Relaxed structures from a DFT study of gaseous SnCl3(O2CH); name: trichloro(formato)tin

They can include metastable forms and fragments. An ion may have rearranged or come apart. Learned potentials proposed many of the starting structures.

The cation of SnCl3(O2CH) (1 C, 3 Cl, 1 H, 2 O and 1 Sn atoms, charge +1, doublet), relaxed in ωB97X-D3(BJ):
8
pbc="F F F"
Sn 0.913 0.556 -0.829
Cl 0.358 -1.608 -1.381
Cl 0.093 2.09 -2.224
Cl 2.961 0.793 0.023
O -0.363 0.542 0.79
C -1.076 -0.448 1.102
O -1.153 -1.564 0.534
H -1.734 -0.361 1.984

The anion of SnCl3(O2CH) (1 C, 3 Cl, 1 H, 2 O and 1 Sn atoms, charge -1, doublet), relaxed in ωB97X-D3(BJ):
8
pbc="F F F"
Sn 0.064 -0.229 -1.213
Cl -1.161 1.373 -2.499
Cl -1.685 -1.972 -0.999
Cl 2.299 0.838 -1.301
O -0.434 0.678 0.606
C 0.137 -0.023 1.529
O 0.82 -1.016 1.324
H -0.041 0.351 2.552

The neutral form of SnCl2(O2CH) (1 C, 2 Cl, 1 H, 2 O and 1 Sn atoms, doublet), relaxed in ωB97X-D3(BJ):
7
pbc="F F F"
Sn 0.441 0.123 -1.176
Cl -1.245 1.615 -1.72
Cl 2.498 1.227 -1.36
O -0.817 -1.431 0.113
C -0.442 -0.761 1.092
O 0.333 0.242 0.943
H -0.768 -1.014 2.108

The cation of SnCl2(O2CH) (1 C, 2 Cl, 1 H, 2 O and 1 Sn atoms, charge +1, singlet), relaxed in ωB97X-D3(BJ):
7
pbc="F F F"
Sn 0.278 0.557 -0.861
Cl -1.306 1.671 -1.942
Cl 2.409 0.545 -1.477
O -0.374 -1.247 -0.043
C -0.36 -0.724 1.117
O -0.001 0.494 1.205
H -0.646 -1.297 2.002

The anion of SnCl2(O2CH) (1 C, 2 Cl, 1 H, 2 O and 1 Sn atoms, charge -1, singlet), relaxed in ωB97X-D3(BJ):
7
pbc="F F F"
Sn 0.92 -0.01 -1.28
Cl -0.748 1.626 -1.996
Cl 2.649 1.622 -0.648
O -1.215 -1.62 0.178
C -0.728 -0.832 0.976
O 0.211 0.021 0.746
H -1.09 -0.806 2.025
